Relaxed crystal structures

HfPtSn (F-43m), relaxed in r2SCAN:
{"group": "F-43m", "cell": {"a": 6.344}, "sites": [["Hf", "4a", 0, 0, 0], ["Sn", "4b", 0.5, 0.5, 0.5], ["Pt", "4c", 0.25, 0.25, 0.25]]}

Hf2Ni2GaSb (I-42d), relaxed in r2SCAN:
{"group": "I-42d", "cell": {"a": 5.967, "c": 11.905}, "sites": [["Ga", "4a", 0, 0, 0], ["Sb", "4b", 0, 0, 0.5], ["Hf", "8c", 0, 0, 0.2423], ["Ni", "8d", 0.2506, 0.25, 0.125]]}

Hf2Ni2GaAs (I-42d), relaxed in r2SCAN:
{"group": "I-42d", "cell": {"a": 5.814, "c": 11.691}, "sites": [["Ga", "4a", 0, 0, 0], ["As", "4b", 0, 0, 0.5], ["Hf", "8c", 0, 0, 0.2446], ["Ni", "8d", 0.2588, 0.25, 0.125]]}

Hf2Ni2AlAs (I-42d), relaxed in r2SCAN:
{"group": "I-42d", "cell": {"a": 5.84, "c": 11.743}, "sites": [["Al", "4a", 0, 0, 0], ["As", "4b", 0, 0, 0.5], ["Hf", "8c", 0, 0, 0.2462], ["Ni", "8d", 0.2537, 0.25, 0.125]]}

Hf4Ni4GaGe2Sb (I-42m), relaxed in r2SCAN:
{"group": "I-42m", "cell": {"a": 5.894, "c": 11.772}, "sites": [["Ga", "2a", 0, 0, 0], ["Sb", "2b", 0, 0, 0.5], ["Ge", "4d", 0, 0.5, 0.25], ["Hf", "4c", 0, 0.5, 0], ["Hf", "4e", 0, 0, 0.2428], ["Ni", "8i", 0.2505, 0.2505, 0.1275]]}

Hf4Ni4Ga2SbAs (I-4), relaxed in r2SCAN:
{"group": "I-4", "cell": {"a": 5.893, "c": 11.801}, "sites": [["Ga", "2a", 0, 0, 0], ["Ga", "2c", 0, 0.5, 0.25], ["As", "2b", 0, 0, 0.5], ["Sb", "2d", 0, 0.5, 0.75], ["Hf", "4e", 0, 0, 0.2443], ["Hf", "4f", 0, 0.5, 0.0072], ["Ni", "8g", 0.2551, 0.2544, 0.123]]}

Hf3Ni3AlGeAs (C2221), relaxed in r2SCAN:
{"group": "C222_1", "cell": {"a": 5.834, "b": 17.551, "c": 5.834}, "sites": [["As", "4b", 0, 0.0834, 0.25], ["Al", "4b", 0, 0.4174, 0.25], ["Ge", "4b", 0, 0.7494, 0.25], ["Hf", "4b", 0, 0.2527, 0.25], ["Hf", "4b", 0, 0.5828, 0.25], ["Hf", "4b", 0, 0.9145, 0.25], ["Ni", "4a", 0.2453, 0, 0], ["Ni", "8c", 0.2478, 0.8332, 0.5021]]}

Hf4Ni4Ga2SbAs (Pm), relaxed in r2SCAN:
{"group": "Pm", "cell": {"a": 6.586, "b": 3.904, "c": 7.38, "beta": 90.24}, "sites": [["Hf", "1a", 0.021, 0, 0.685], ["Hf", "1b", 0.499, 0.5, 0.2042], ["Hf", "1b", 0.9946, 0.5, 0.3132], ["Hf", "1a", 0.545, 0, 0.8091], ["Ni", "1a", 0.1405, 0, 0.081], ["Ni", "1b", 0.3775, 0.5, 0.5611], ["Ni", "1b", 0.8549, 0.5, 0.9398], ["Ni", "1a", 0.6499, 0, 0.4406], ["Ga", "1a", 0.7732, 0, 0.1195], ["Ga", "1a", 0.275, 0, 0.3933], ["As", "1b", 0.7427, 0.5, 0.6149], ["Sb", "1b", 0.2408, 0.5, 0.8914]]}

Hf4Ni4Ga2SbAs (I-42m), relaxed in r2SCAN:
{"group": "I-42m", "cell": {"a": 5.902, "c": 11.764}, "sites": [["As", "2a", 0, 0, 0], ["Sb", "2b", 0, 0, 0.5], ["Ga", "4d", 0, 0.5, 0.25], ["Hf", "4c", 0, 0.5, 0], ["Hf", "4e", 0, 0, 0.2471], ["Ni", "8i", 0.2459, 0.2459, 0.1226]]}

Hf4Ni4Ga2SbAs (C2), relaxed in r2SCAN:
{"group": "C2", "cell": {"a": 13.193, "b": 5.898, "c": 11.765, "beta": 116.51}, "sites": [["Hf", "4c", 0.1166, 0, 0.4318], ["Hf", "4c", 0.1202, 0.9945, 0.9363], ["Hf", "4c", 0.1302, 0.4959, 0.1841], ["Hf", "4c", 0.1328, 0.4991, 0.6976], ["Ni", "2a", 0, 0.7396, 0], ["Ni", "2b", 0, 0.7476, 0.5], ["Ni", "4c", 0.0022, 0.2528, 0.756], ["Ni", "4c", 0.2496, 0.2474, 0.1183], ["Ni", "4c", 0.2499, 0.748, 0.373], ["Ga", "4c", 0.1241, 0.9965, 0.186], ["Ga", "4c", 0.126, 0.9988, 0.6891], ["Sb", "4c", 0.1253, 0.4987, 0.4373], ["As", "4c", 0.1249, 0.4962, 0.9379]]}
